Relaxed structures: amorphous SiO2/HfO2 with an oxide layer of 50% B and 50% Ga

Each slab has the added oxide between SiO2 below and HfO2 above. Learned potentials melted, quenched and relaxed it. DFT then relaxed only its middle, for up to 12 steps.

A slab (B4Ga4Hf24O108Si24), relaxed in r2SCAN:
164
Lattice="10.5 0 0 0 10.5 0 0 0 29" pbc="T T F"
O 0.8 4.905 5.432
O 2.121 7.28 5.416
O 3.674 9.359 5.722
O 4.831 1.484 5.826
O 0.813 2.128 5.778
O 10.127 7.461 5.787
O 3.021 3.514 5.893
Si 0.868 6.426 6
O 6.137 9.443 6.057
Si 1.425 3.586 6.181
O 0.05 10.174 6.19
Si 4.831 10.38 6.3
Si 3.241 7.932 6.388
Si 4.372 2.923 6.582
O 5.405 4.219 6.566
O 4.287 6.705 6.573
Si 9.913 8.779 6.741
O 6.742 6.724 6.809
Si 0.687 0.964 6.928
O 8.355 8.876 6.971
Si 6.857 8.357 7.053
Si 5.452 5.758 7.179
O 1.055 6.288 7.619
O 2.126 0.716 7.67
O 1.073 3.748 7.756
O 2.691 8.242 7.906
O 4.603 10.493 7.892
O 4.023 2.496 8.125
O 10.264 1.556 8.151
O 0.096 8.623 8.203
Si 3.498 0.993 8.523
Si 1.317 7.613 8.509
O 6.269 8.581 8.539
O 5.309 5.519 8.786
Si 0.381 2.865 8.91
O 1.558 2.377 9.931
O 9.873 3.722 9.852
O 3.132 4.428 9.876
O 3.644 0.694 10.084
Si 4.641 4.915 10.106
O 1.313 7.373 10.096
Si 6.729 8.814 10.068
O 7.722 10.1 10.15
O 5.471 3.591 10.506
O 7.453 7.47 10.638
O 7.699 2.277 10.656
Si 2.315 3.465 10.872
O 5.432 9.257 10.919
Si 8.119 0.789 11.158
O 2.885 9.042 11.219
Si 4.085 10.079 11.178
Si 10.138 4.371 11.344
O 9.608 5.907 11.315
O 4.546 6.011 11.298
O 9.717 0.64 11.387
Si 6.794 3.428 11.384
Si 1.689 8.036 11.525
O 1.227 4.407 11.59
O 7.326 4.94 11.566
Si 8.088 6.383 11.674
O 3.193 2.781 12.023
O 0.501 8.94 12.227
Si 0.192 0.022 12.523
O 2.252 6.873 12.495
O 4.171 0.417 12.573
O 7.329 0.612 12.595
O 1.555 0.875 12.591
O 9.587 3.474 12.604
Si 3.77 6.283 12.697
O 6.44 2.836 12.863
Si 3.012 1.492 12.976
O 8.077 7.026 13.132
B 6.691 1.582 13.33
O 4.613 7.497 13.377
O 3.809 5.035 13.698
O 9.949 0.371 13.944
O 3.05 1.849 14.536
Hf 9.922 2.894 14.485
O 6.401 1.337 14.643
Ga 8.785 7.387 14.717
B 4.596 7.879 14.666
O 4.648 9.193 14.96
O 0.611 4.162 15.189
O 7.881 8.979 15.249
O 8.203 3.606 15.314
O 10.392 8.092 15.371
Ga 3.924 5.196 15.49
O 4.601 6.985 15.741
Hf 6.218 10.015 15.744
O 8.38 6.018 15.827
Hf 9.467 10.204 15.848
B 7.906 4.81 16.029
O 10.284 1.604 16.096
O 2.267 5.71 16.167
O 4.665 3.659 16.277
B 1.235 4.73 16.382
Hf 3.336 1.982 16.492
Hf 6.638 2.528 16.522
O 7.789 0.681 16.719
O 5.16 1.036 16.796
O 2.251 0.408 17.03
O 6.992 4.528 17.025
Hf 0.857 7.469 17.073
O 1.79 3.51 17.182
O 0.274 5.5 17.178
O 10.239 9.457 17.489
Ga 4.465 7.757 17.577
O 5.741 9.205 17.582
Ga 0.19 2.375 17.709
O 2.644 8.161 17.738
O 9.302 3.435 18.055
O 5.365 6.397 18.318
O 6.373 2.438 18.519
O 3.55 1.994 18.633
O 9.95 7.239 18.692
Hf 5.969 0.386 18.87
Hf 6 4.681 18.913
Hf 9.627 5.137 18.944
Hf 2.389 0.204 18.951
O 1.094 1.855 19.204
Hf 9.497 9.077 19.344
Hf 2.47 3.517 19.364
O 7.731 10.102 19.602
O 4.138 4.532 19.711
O 7.746 5.142 19.727
O 4.275 10.253 19.686
O 0.87 4.76 19.755
O 0.725 9.86 19.806
O 2.49 3.463 21.4
O 5.987 3.465 21.402
O 9.489 3.459 21.404
O 2.49 8.711 21.416
O 5.988 8.712 21.416
O 9.489 8.708 21.415
O 2.49 0.737 21.604
O 5.992 0.737 21.606
O 9.49 0.732 21.608
O 2.489 5.989 21.601
O 5.995 5.989 21.606
O 9.492 5.987 21.602
Hf 0.74 4.874 21.886
Hf 4.241 4.877 21.886
Hf 7.742 4.875 21.889
Hf 0.741 10.123 21.899
Hf 4.24 10.124 21.899
Hf 7.739 10.122 21.901
Hf 2.491 2.213 22.985
Hf 5.991 2.213 22.987
Hf 9.491 2.208 22.988
Hf 2.491 7.456 22.995
Hf 5.992 7.458 22.997
Hf 9.492 7.455 22.995
O 0.741 1.065 23.418
O 4.241 1.066 23.416
O 7.741 1.063 23.421
O 0.743 3.503 23.357
O 4.237 3.505 23.357
O 7.736 3.502 23.359
O 0.74 6.309 23.417
O 4.24 6.31 23.415
O 7.746 6.309 23.42
O 7.736 8.749 23.373
O 0.741 8.75 23.371
O 4.239 8.75 23.371

A slab (B4Ga4Hf24O108Si24), relaxed in r2SCAN:
164
Lattice="10.5 0 0 0 10.5 0 0 0 29" pbc="T T F"
O 8.537 1.519 5.438
O 7.318 6.586 5.54
O 7.627 9.33 5.474
O 8.149 4.062 5.713
O 9.685 7.836 5.67
O 0.241 3.421 5.78
O 1.026 5.926 5.944
Si 9.214 2.897 6.097
O 5.529 4.662 6.085
Si 8.112 7.9 6.104
Si 7.677 0.293 6.168
O 2.837 4.144 6.332
Si 7.079 5.138 6.274
Si 0.442 7.311 6.522
O 6.146 0.677 6.602
Si 1.261 4.443 6.582
O 1.574 8.473 6.788
Si 4.309 4.074 7.01
O 4.557 2.524 7.323
O 8.451 0.153 7.586
O 9.367 2.627 7.695
O 7.882 7.853 7.725
Si 5.653 1.527 7.921
O 7.405 5.312 7.866
O 10.353 6.924 7.973
O 3.285 7.091 8.086
O 0.984 4.418 8.201
Si 2.449 8.462 8.172
O 4.376 4.827 8.445
Si 8.473 1.536 8.455
O 7.002 2.208 8.524
O 3.362 9.729 8.52
Si 7.291 6.694 8.714
O 5.745 7.101 8.862
Si 4.351 6.326 9.021
O 5.102 0.772 9.253
O 1.446 8.336 9.45
Si 0.466 7.065 9.502
Si 1.305 4.234 9.748
O 9.092 1.077 9.839
Si 3.829 10.498 9.888
O 2.709 3.608 10.235
O 1.223 5.787 10.182
O 0.179 3.215 10.346
O 7.561 6.458 10.277
O 4.115 6.596 10.62
O 9.822 7.31 10.585
O 2.909 1.08 10.706
O 4.084 9.287 10.915
B 9.596 3.407 11.111
O 9.009 4.615 11.161
Si 8.811 6.223 11.23
Ga 9.233 0.336 11.435
Si 2.917 2.544 11.462
Si 4.395 7.867 11.62
O 9.08 2.409 11.984
O 7.911 9.774 12
O 4.292 2.689 12.314
O 5.872 8.12 12.285
O 0.209 10.291 12.259
O 1.702 2.954 12.501
O 8.801 6.506 12.805
O 3.394 7.53 12.852
Si 6.689 9.393 12.942
O 5.755 0.244 13.148
B 8.88 2.804 13.338
O 0.309 8.096 13.287
B 0.599 9.465 13.258
O 0.684 5.404 13.383
Si 0.992 3.814 13.693
Si 10.191 6.684 13.667
Hf 5.425 2.056 13.801
O 7.656 2.74 13.893
O 9.992 3.204 14.002
O 1.343 9.954 14.295
Si 3.678 7.35 14.43
O 7.024 9.079 14.519
O 4.624 6.054 14.652
B 5.736 5.328 14.894
O 1.888 3.595 14.995
O 5.675 3.95 14.961
O 4.259 8.813 14.976
O 4.081 1.303 15.088
O 6.937 5.963 15.109
O 9.592 6.641 15.196
O 2.357 7.298 15.347
O 6.601 1.335 15.697
Hf 5.781 10.02 15.723
Ga 7.206 3.084 15.889
Si 8.329 5.915 15.902
Hf 2.277 9.286 15.889
Hf 2.671 2.247 16.216
O 8.693 4.34 16.25
O 1.944 0.582 16.927
O 8.235 6.662 17.348
O 0.996 8.826 17.393
O 6.316 9.234 17.475
O 3.729 9.413 17.489
O 6.456 3.418 17.571
O 1.166 3.038 17.66
O 3.788 2.985 17.658
O 0.366 6.074 17.86
O 5.429 6.23 17.912
O 9.069 2.246 18.018
Hf 10.031 4.189 18.017
O 9.049 9.954 18.029
Hf 9.846 7.922 18.1
Ga 4.846 4.427 18.2
Ga 4.696 7.994 18.244
Si 9.541 0.843 18.748
Hf 2.193 9.88 18.954
O 8.431 4.579 19.234
O 3.207 4.786 19.234
Hf 7.145 6.222 19.21
O 3.064 7.817 19.233
Hf 7.222 2.649 19.299
Hf 2.313 2.876 19.303
Hf 1.823 6.262 19.344
Hf 7.18 9.731 19.277
O 0.491 0.776 19.455
O 3.045 1.032 19.505
O 8.319 7.904 19.489
O 6.005 0.988 19.581
O 5.834 8.059 19.738
O 0.661 4.353 19.776
O 5.906 4.378 19.778
O 0.5 7.923 19.752
O 8.42 0.909 19.918
O 1.738 2.697 21.387
O 6.986 2.702 21.366
O 1.737 6.202 21.39
O 6.984 6.207 21.369
O 1.738 9.704 21.388
O 6.983 9.713 21.365
O 4.457 2.705 21.57
O 9.711 2.699 21.574
O 4.455 6.206 21.567
O 9.711 6.203 21.577
O 4.455 9.706 21.568
O 9.711 9.702 21.572
Hf 5.574 0.956 21.849
Hf 5.573 4.456 21.85
Hf 5.572 7.957 21.848
Hf 0.329 0.951 21.869
Hf 0.326 4.451 21.872
Hf 0.327 7.954 21.871
Hf 2.993 2.702 22.969
Hf 8.234 2.7 22.955
Hf 2.993 6.203 22.969
Hf 8.234 6.204 22.956
Hf 2.993 9.703 22.97
Hf 8.234 9.704 22.954
O 1.698 0.955 23.346
O 6.942 0.96 23.326
O 1.696 4.453 23.346
O 6.941 4.457 23.323
O 1.697 7.955 23.346
O 6.942 7.963 23.319
O 9.384 0.95 23.388
O 4.142 0.952 23.386
O 4.14 4.455 23.384
O 9.38 4.45 23.387
O 4.141 7.953 23.385
O 9.382 7.954 23.389

A slab (B4Ga4Hf24O108Si24), relaxed in r2SCAN:
164
Lattice="10.5 0 0 0 10.5 0 0 0 29" pbc="T T F"
O 0.289 7.352 5.49
O 8.168 8.371 5.488
O 7.539 0.433 5.648
O 5.524 9.154 5.62
O 8.546 5.795 5.697
O 2.95 8.216 5.694
O 7.878 3.098 6.024
Si 9.219 7.242 6.022
Si 7.068 9.426 6.09
Si 4.06 9.236 6.349
O 3.415 0.221 6.35
O 9.895 1.526 6.417
O 10.325 4.081 6.395
Si 1.636 7.568 6.416
Si 8.265 1.59 6.525
O 1.94 2.366 6.543
Si 8.732 4.411 6.516
Si 0.412 2.685 6.96
O 2.099 6.208 7.189
Si 2.875 1.327 7.394
O 9.375 7.399 7.64
O 1.203 8.597 7.606
O 7.112 9.356 7.722
O 4.313 8.902 7.9
O 4.19 2.051 8.04
O 7.849 1.303 8.104
O 8.316 4.594 8.06
Si 10.303 8.498 8.403
O 9.588 9.929 8.354
O 1.874 0.763 8.584
O 0.317 2.795 8.588
O 5.764 4.244 8.589
O 3.12 4.274 8.614
Si 2.657 5.803 8.663
Si 8.041 10.284 8.689
Si 4.426 3.384 8.942
O 3.954 6.67 9.119
Si 7.241 4.442 9.249
Si 4.238 8.247 9.362
Si 1.018 1.7 9.577
O 1.379 5.878 9.683
O 10.466 8.067 9.941
O 7.555 3.124 10.146
O 5.629 8.484 10.179
O 2.998 8.847 10.225
O 7.649 10.137 10.241
O 7.395 5.691 10.305
O 2.012 2.532 10.546
O 4.597 3.014 10.498
O 0.141 0.766 10.573
Si 0.541 6.779 10.744
O 5.178 0.436 10.821
Si 6.264 9.73 10.99
Si 4.976 1.86 11.534
O 9.747 6.105 11.464
Si 7.72 2.903 11.736
Si 8.183 5.758 11.744
Si 2.688 8.473 11.784
O 1.61 7.249 11.857
O 8.917 1.912 12.016
Si 10.236 1.003 12.133
Si 2.284 2.602 12.123
O 6.324 2.28 12.306
O 8.106 4.29 12.431
O 4.09 8.071 12.458
O 3.694 1.777 12.572
O 2.525 4.09 12.637
O 6.58 9.608 12.6
O 2.031 9.692 12.612
O 1.006 1.839 12.803
O 7.428 6.647 12.885
O 9.712 10.343 13.126
O 5.157 5.306 13.486
Ga 5.155 8.873 13.663
Ga 8.121 0.222 13.949
Si 6.436 6.088 14.096
Hf 3.605 4.402 14.263
Ga 1.851 9.353 14.375
O 7.772 1.911 14.564
O 5.827 7.51 14.777
O 5.683 0.105 14.904
B 1.41 1.869 14.888
O 1.886 0.574 15.034
O 2.485 2.737 14.965
O 3.713 9.154 15.021
O 0.146 2.329 15.1
O 2.669 5.837 15.145
O 4.973 2.967 15.235
O 7.104 5.102 15.186
O 0.861 8.14 15.192
Hf 3.931 1.17 15.362
O 7.807 9.745 15.474
Hf 6.976 3.136 15.795
B 6.537 9.964 15.804
B 9.961 2.296 16.258
Ga 4.591 8 16.307
Hf 1.521 6.813 16.375
O 9.08 3.354 16.498
O 5.931 9.376 16.945
O 3.607 1.048 17.227
O 10.198 1.355 17.201
O 6.694 1.717 17.329
O 5.193 6.585 17.354
O 2.9 7.904 17.383
O 10.325 6.298 17.55
O 2.599 5.298 17.813
O 7.068 4.295 18.076
Hf 9.311 4.206 18.333
O 0.797 3.908 18.664
B 1.597 4.995 18.672
O 7.803 7.89 18.713
O 10.318 9.205 18.691
Hf 6.529 6.195 18.778
Hf 6.497 9.472 18.922
Hf 10.089 0.709 19.022
Hf 3.54 6.838 19.044
Hf 3.45 1.496 19.114
Hf 6.639 2.438 19.103
Hf 9.782 7.425 19.122
O 4.712 2.951 19.191
O 8.778 2.618 19.27
O 5.128 8.137 19.373
O 8.125 0.133 19.586
O 5.089 0.387 19.588
O 1.524 0.705 19.601
O 8.564 5.654 19.599
O 1.474 6.026 19.642
O 4.904 5.521 19.697
O 3.185 1.662 21.267
O 6.681 1.658 21.265
O 10.185 1.656 21.265
O 3.178 6.91 21.261
O 6.684 6.907 21.263
O 10.187 6.907 21.263
O 3.183 4.383 21.456
O 6.685 4.382 21.457
O 10.184 4.378 21.452
O 3.184 9.635 21.458
O 6.684 9.631 21.455
O 10.184 9.631 21.454
Hf 8.435 0.249 21.747
Hf 1.435 0.251 21.748
Hf 4.935 0.252 21.749
Hf 1.433 5.501 21.745
Hf 4.934 5.499 21.744
Hf 8.436 5.498 21.745
Hf 3.183 2.916 22.849
Hf 6.684 2.914 22.848
Hf 10.184 2.914 22.847
Hf 3.182 8.164 22.846
Hf 6.683 8.164 22.845
Hf 10.184 8.163 22.846
O 1.434 1.624 23.221
O 4.935 1.624 23.222
O 8.433 1.623 23.217
O 1.433 6.872 23.219
O 4.93 6.874 23.212
O 8.436 6.873 23.215
O 1.432 4.065 23.274
O 4.933 4.066 23.274
O 8.435 4.065 23.275
O 1.433 9.315 23.275
O 4.934 9.314 23.275
O 8.433 9.314 23.274

A slab (B4Ga4Hf24O108Si24), relaxed in r2SCAN:
164
Lattice="10.5 0 0 0 10.5 0 0 0 29" pbc="T T F"
O 8.62 4.161 5.403
O 5.714 4.137 5.595
O 0.747 5.16 5.561
O 2.702 7.331 5.688
O 5.277 7.773 5.875
O 3.892 2.138 6.023
O 7.341 6.293 6.012
Si 7.195 4.681 6.073
Si 10.064 4.243 6.222
O 3.81 9.864 6.2
O 3.202 4.806 6.311
Si 2.022 5.938 6.278
Si 4.367 3.67 6.446
Si 3.845 8.242 6.443
O 0.061 2.708 6.572
Si 6.628 7.547 6.729
O 7.486 8.92 6.661
O 9.301 0.423 6.841
Si 3.911 0.792 6.981
Si 8.727 9.537 7.492
O 7.202 4.192 7.611
O 9.757 8.275 7.574
Si 9.943 1.676 7.696
O 9.688 4.899 7.674
O 1.394 6.51 7.66
O 2.667 0.768 7.991
O 5.21 1.019 7.977
O 4.679 3.568 8.035
O 3.847 7.892 8.047
O 6.277 7.185 8.295
Si 0.535 7.675 8.381
Si 8.517 4.153 8.531
O 8.979 2.593 8.647
O 1.433 8.998 8.625
O 0.371 0.977 8.827
O 8.257 10.079 8.943
Si 1.675 0.043 9.028
Si 5.148 2.332 8.963
Si 4.896 7.31 9.153
O 6.483 2.747 9.763
O 0.031 7.056 9.785
O 8.308 4.44 10.089
O 4.331 6.096 10.086
O 4.118 2.027 10.212
O 5.181 8.502 10.202
Si 8.299 0.134 10.454
O 1.695 10.434 10.667
Si 7.698 3.044 10.782
O 6.752 10.445 10.793
O 8.55 1.683 10.936
O 9.528 9.876 11.156
O 1.983 6.104 11.306
Si 0.519 6.815 11.311
Si 5.649 9.446 11.417
Si 3.581 6.134 11.559
Si 4.39 1.518 11.74
Si 0.552 9.863 11.736
O 4.369 10.405 11.837
O 9.906 5.815 11.988
O 0.744 8.261 12.023
O 5.876 1.972 12.243
O 7.817 3.691 12.322
O 4.185 7.401 12.396
O 3.906 4.816 12.469
O 6.443 8.886 12.686
O 3.383 2.271 12.814
O 10.361 3.294 12.761
Si 9.313 4.512 12.766
O 0.658 0.254 13.072
Si 3.831 3.65 13.579
Ga 10.423 1.754 13.712
B 3.798 7.707 13.707
Hf 6.809 2.374 13.912
O 2.584 7.168 14.028
O 8.583 4.978 14.177
O 8.671 1.548 14.377
O 5.2 3.457 14.388
Ga 6.097 9.258 14.402
O 0.286 5.192 14.59
O 4.472 8.459 14.601
O 2.699 4.057 14.773
Ga 1.905 5.805 14.839
O 5.982 0.669 15.026
B 9.555 5.229 15.115
O 7.512 8.572 15.312
O 0.474 2.061 15.592
O 10.197 7.912 15.6
O 7.408 3.152 15.834
Ga 2.002 2.909 16.193
Si 8.831 8.664 16.166
Hf 8.969 1.577 16.447
O 6.315 5.329 16.374
O 9.26 5.299 16.436
B 0.795 7.894 16.424
B 7.1 4.252 16.54
O 1.626 6.737 16.482
O 9.219 10.196 16.508
Hf 5.251 1.132 16.92
O 3.617 2.374 16.995
O 1.002 8.855 17.347
O 4.397 10.057 17.531
O 7.245 1.296 17.624
O 1.204 3.966 17.553
O 8.564 7.898 17.615
O 7.49 4.173 17.943
O 3.934 4.929 18.023
Hf 5.794 5.701 18.282
Hf 2.121 5.819 18.286
Hf 9.085 5.79 18.316
O 9.441 2.119 18.489
O 5.479 7.627 18.499
O 0.273 6.641 18.922
O 5.419 1.97 18.956
O 2.747 7.462 19.081
Hf 7.352 2.647 19.234
Hf 3.802 3.128 19.192
Hf 4.097 8.999 19.168
O 2.218 1.965 19.336
Hf 0.575 3.01 19.315
O 7.511 6.465 19.323
Hf 7.462 8.468 19.329
Hf 0.716 8.636 19.29
O 5.787 4.3 19.81
O 9.421 4.381 19.77
O 9.307 9.372 19.773
O 2.268 9.78 19.839
O 2.164 4.497 19.863
O 5.939 9.705 19.859
O 0.557 3.139 21.447
O 4.056 3.144 21.444
O 7.564 3.139 21.446
O 0.561 8.388 21.454
O 4.06 8.392 21.452
O 7.569 8.387 21.455
O 0.556 0.416 21.649
O 4.058 0.418 21.644
O 7.561 0.414 21.648
O 0.559 5.666 21.647
O 4.061 5.67 21.639
O 7.561 5.667 21.644
Hf 2.31 4.556 21.928
Hf 5.809 4.557 21.927
Hf 9.31 4.553 21.932
Hf 2.307 9.804 21.937
Hf 5.808 9.805 21.936
Hf 9.31 9.802 21.941
Hf 0.557 1.893 23.034
Hf 4.057 1.894 23.028
Hf 7.559 1.891 23.032
Hf 0.56 7.139 23.039
Hf 4.062 7.14 23.034
Hf 7.563 7.138 23.038
O 2.307 3.188 23.403
O 5.806 3.187 23.398
O 9.308 3.187 23.408
O 2.309 8.436 23.41
O 5.811 8.436 23.408
O 9.313 8.434 23.417
O 2.308 0.748 23.459
O 5.806 0.747 23.457
O 9.307 0.745 23.462
O 2.314 5.993 23.456
O 5.81 5.994 23.455
O 9.309 5.992 23.46

A slab (B4Ga4Hf24O108Si24), relaxed in r2SCAN:
164
Lattice="10.5 0 0 0 10.5 0 0 0 29" pbc="T T F"
O 6.755 5.609 5.476
O 3.919 6.022 5.466
O 9.316 6.219 5.483
O 10.026 8.776 5.482
O 1.366 6.71 5.649
O 8.464 3.611 5.65
O 8.96 0.891 5.865
Si 8.218 5.173 6.049
Si 5.292 5.45 6.149
Si 10.4 7.28 6.05
O 2.693 2.35 6.163
O 5.055 3.831 6.217
O 0.951 0.298 6.33
Si 9.948 10.167 6.333
Si 2.692 6.386 6.5
Si 8.991 2.382 6.569
Si 4.161 2.634 6.835
O 0.071 2.704 6.842
O 4.995 1.237 6.857
Si 1.38 1.749 6.928
O 3.12 7.67 7.394
O 5.401 6.365 7.516
O 5.299 9.043 7.469
O 2.547 5.173 7.593
O 8.339 5.241 7.668
O 10.437 7.407 7.681
O 9.418 9.768 7.831
O 8.08 2.36 7.923
Si 5.199 0.071 7.983
Si 4.609 7.704 8.052
O 3.86 3.095 8.357
O 1.715 1.569 8.492
O 6.625 0.3 8.691
Si 9.597 8.398 8.681
Si 3.162 4.442 8.921
O 3.906 0.121 8.962
O 8.208 7.57 8.95
Si 8.342 5.941 9.109
Si 7.587 1.477 9.224
O 9.941 5.731 9.506
Si 2.62 0.841 9.627
O 1.655 4.062 9.57
O 4.691 7.72 9.666
O 3.897 5.335 10.013
O 10.373 8.598 10.057
O 6.735 2.493 10.173
O 8.63 0.724 10.277
Si 0.362 4.661 10.274
O 7.541 5.348 10.366
O 1.855 10.17 10.425
O 2.287 7.504 10.464
O 3.039 1.978 10.681
Si 3.765 6.839 10.694
Si 1.29 8.717 10.825
O 9.628 3.707 10.88
Si 8.418 4.622 11.543
O 0.942 5.399 11.618
Si 8.365 0.251 11.823
Si 6.537 2.519 11.791
O 7.86 9.228 11.994
Si 3.442 2.338 12.194
O 5.03 2.615 12.227
O 4.139 6.799 12.231
O 7.225 1.21 12.437
O 7.362 3.781 12.395
O 0.931 8.647 12.406
O 9.241 5.648 12.571
B 0.135 5.473 12.672
O 9.694 0.443 12.839
O 2.759 3.632 12.816
O 3.089 1.005 13.051
O 6.856 6.87 13.05
Si 7.4 8.361 13.327
O 0.177 2.58 13.449
Ga 5.183 6.43 13.662
B 9.933 1.553 13.821
O 0.566 5.322 13.949
Hf 0.167 9.282 14.027
Ga 1.498 3.708 14.088
O 8.839 8.171 14.115
O 6.31 9.102 14.237
Si 2.915 0.744 14.628
O 5.308 4.889 14.688
O 1.719 10.197 14.828
O 9.46 1.222 15.04
Hf 9.292 6.161 14.967
O 8.678 4.187 15.077
O 0.449 7.665 15.168
O 4.368 0.454 15.262
O 2.35 2.181 15.281
O 4.421 7.249 15.298
O 2.483 4.432 15.711
Ga 6.846 4.474 15.669
Hf 5.274 9.091 15.949
B 3.016 3.185 15.964
O 7.65 6.285 16.022
Ga 8.983 2.647 16.179
O 7.08 2.681 16.367
Hf 4.152 5.594 16.507
B 0.547 7.243 16.489
O 6.791 10.372 16.63
O 4.137 3.089 16.664
O 10.381 6.066 16.708
Hf 5.505 1.521 16.953
O 5.856 5.079 17.265
O 1.175 8.028 17.358
O 10.185 2.986 17.481
O 6 7.963 17.524
O 4.414 10.142 17.548
Hf 7.44 6.252 18.121
O 3.49 6.645 18.155
O 8.527 7.916 18.312
Hf 7.556 9.572 18.322
O 9.004 0.385 18.375
O 2.167 0.894 18.57
O 8.505 4.804 18.838
O 5.352 1.687 18.855
Hf 10.309 4.243 19.089
Hf 0.259 0.723 19.18
Hf 1.702 7.699 19.191
Hf 3.856 0.353 19.334
Hf 4.913 7.723 19.256
O 0.944 5.875 19.644
O 6.15 6.244 19.705
O 3.294 8.902 19.653
O 6.082 9.414 19.742
O 0.708 9.347 19.779
O 0.58 2.551 19.862
O 4.736 0.656 21.404
O 9.986 0.661 21.402
O 4.74 4.157 21.404
O 9.989 4.162 21.403
O 4.742 7.662 21.407
O 9.993 7.654 21.405
O 2.011 0.655 21.598
O 7.26 0.657 21.601
O 2.015 4.157 21.6
O 7.264 4.157 21.598
O 2.019 7.655 21.598
O 7.267 7.655 21.6
Hf 0.897 2.406 21.885
Hf 6.146 2.407 21.888
Hf 0.899 5.907 21.888
Hf 6.15 5.906 21.889
Hf 0.899 9.404 21.884
Hf 6.147 9.405 21.889
Hf 3.482 0.655 22.987
Hf 8.731 0.657 22.986
Hf 3.482 4.154 22.988
Hf 8.734 4.157 22.988
Hf 3.485 7.655 22.989
Hf 8.736 7.655 22.988
O 2.333 2.404 23.414
O 4.773 2.406 23.357
O 7.583 2.408 23.415
O 10.024 2.409 23.354
O 2.336 5.906 23.418
O 4.777 5.904 23.358
O 7.587 5.906 23.417
O 10.027 5.906 23.36
O 2.335 9.404 23.414
O 4.777 9.407 23.362
O 7.585 9.405 23.415
O 10.026 9.408 23.352

A slab (B4Ga4Hf24O108Si24), relaxed in r2SCAN:
164
Lattice="10.5 0 0 0 10.5 0 0 0 29" pbc="T T F"
O 10.09 9.16 5.405
O 9.346 1.275 5.489
O 10.116 6.56 5.475
O 9.196 4.045 5.621
O 2.081 8.043 5.715
Si 0.441 7.893 5.987
O 7.469 5.895 6.155
Si 9.2 10.285 6.181
Si 9.087 5.543 6.266
O 4.703 9.292 6.305
O 7.614 9.796 6.278
Si 9.341 2.633 6.41
O 5.853 1.203 6.471
O 4.55 5.86 6.462
Si 3.198 8.731 6.787
Si 6.062 10.117 6.817
O 5.995 3.833 6.933
Si 6.083 5.442 6.929
O 0.166 2.857 7.312
Si 6.465 2.39 7.415
O 8.076 2.392 7.39
O 2.293 9.936 7.381
O 0.282 7.858 7.628
O 10.027 10.475 7.586
O 1.754 5.787 7.73
Si 3.392 6.002 7.663
O 9.614 5.577 7.843
O 3.493 7.612 7.94
Si 1.002 10.329 8.281
O 6.267 6.156 8.372
Si 0.398 6.431 8.439
O 6.15 9.936 8.433
O 3.85 4.76 8.633
O 1.461 1.271 8.862
O 6.029 2.026 8.932
Si 0.568 2.601 8.854
O 1.438 3.789 9.47
Si 6.239 0.549 9.607
O 0.782 9.438 9.601
O 9.715 2.356 9.689
Si 2.955 4.185 9.845
Si 6.468 6.337 9.982
O 0.361 6.567 10.052
O 7.744 0.473 10.232
O 7.567 7.483 10.438
O 5.009 0.252 10.601
O 3.662 2.953 10.597
O 6.903 4.889 10.642
O 5.097 6.965 10.653
Si 8.939 1.448 10.773
O 2.878 5.447 10.824
Si 0.821 9.88 11.147
O 10.136 0.504 11.455
O 2.35 10.339 11.454
O 8.129 2.563 11.632
Si 0.237 6.922 11.667
Si 3.933 10.47 11.783
Si 7.123 3.826 11.885
O 0.591 8.49 11.948
Si 7.898 7.653 12.052
Si 4.106 2.885 12.163
O 9.226 6.719 12.193
Si 4.965 7.486 12.206
O 5.66 3.255 12.286
Si 2.76 5.498 12.423
O 4.472 9.048 12.416
O 1.224 6.011 12.614
O 3.935 1.353 12.66
O 6.476 7.236 12.788
O 8.229 9.066 12.785
O 3.153 3.986 12.96
O 3.849 6.571 12.957
O 7.774 4.556 13.134
B 7.614 4.974 14.427
Hf 8.389 9.738 14.643
O 10.271 0.368 14.945
O 8.198 1.402 14.873
B 9.571 1.621 14.945
O 8.619 5.735 14.938
O 10.174 2.808 15.003
O 6.478 4.629 15.124
O 4.477 0.717 15.16
O 6.581 9.944 15.427
O 5.34 7.402 15.614
O 2.315 1.705 15.713
B 3.719 1.699 15.705
O 2.611 9.146 15.692
Ga 1.41 0.041 15.829
O 9.093 8.428 15.832
Hf 4.649 9.138 16.071
Hf 6.367 1.32 16.279
Ga 0.905 3.202 16.276
Ga 5.923 5.864 16.341
O 4.457 2.644 16.402
Hf 9.357 6.599 16.528
O 0.901 6.868 16.959
O 2.058 4.316 17.105
O 10.071 4.594 17.172
O 7.482 6.144 17.36
O 5.143 0.157 17.482
O 7.9 0.799 17.505
Ga 2.04 8.262 17.507
O 0.309 2.044 17.636
O 1.111 9.941 17.584
O 7.135 3.168 17.699
O 4.718 5.346 17.775
O 3.965 8.226 17.823
Hf 3.538 3.589 18.139
Hf 9.176 3.113 18.258
O 9.552 6.87 18.744
B 6.335 3.383 18.793
Hf 0.816 5.72 18.758
O 2.743 1.856 18.872
O 5.278 2.541 19.036
O 2.152 7.197 19.146
Hf 0.935 0.681 19.191
Hf 4.187 6.668 19.236
Hf 8.145 0.158 19.334
Hf 4.383 0.539 19.298
Hf 7.729 6.239 19.344
O 6.084 7.246 19.543
O 9.45 1.715 19.636
O 6.612 4.422 19.647
O 2.806 4.76 19.641
O 9.689 4.46 19.679
O 9.819 9.713 19.708
O 2.706 10.007 19.76
O 6.223 10.12 19.799
O 0.958 0.575 21.383
O 4.469 0.569 21.387
O 7.969 0.574 21.385
O 0.952 5.822 21.38
O 4.468 5.819 21.382
O 7.957 5.825 21.383
O 0.958 3.299 21.574
O 4.461 3.293 21.571
O 7.958 3.298 21.576
O 0.963 8.549 21.569
O 4.466 8.546 21.575
O 7.964 8.547 21.58
Hf 2.709 4.412 21.861
Hf 6.21 4.416 21.866
Hf 9.707 4.417 21.864
Hf 2.714 9.665 21.866
Hf 6.217 9.665 21.869
Hf 9.714 9.669 21.867
Hf 0.959 1.832 22.965
Hf 4.462 1.831 22.966
Hf 7.961 1.831 22.966
Hf 0.96 7.082 22.96
Hf 4.463 7.079 22.963
Hf 7.963 7.079 22.967
O 2.711 0.54 23.334
O 6.218 0.541 23.338
O 9.714 0.541 23.34
O 2.71 5.789 23.326
O 6.212 5.789 23.339
O 9.708 5.79 23.335
O 2.71 2.981 23.391
O 6.207 2.982 23.395
O 9.709 2.983 23.393
O 2.711 8.229 23.392
O 6.211 8.231 23.397
O 9.717 8.232 23.393
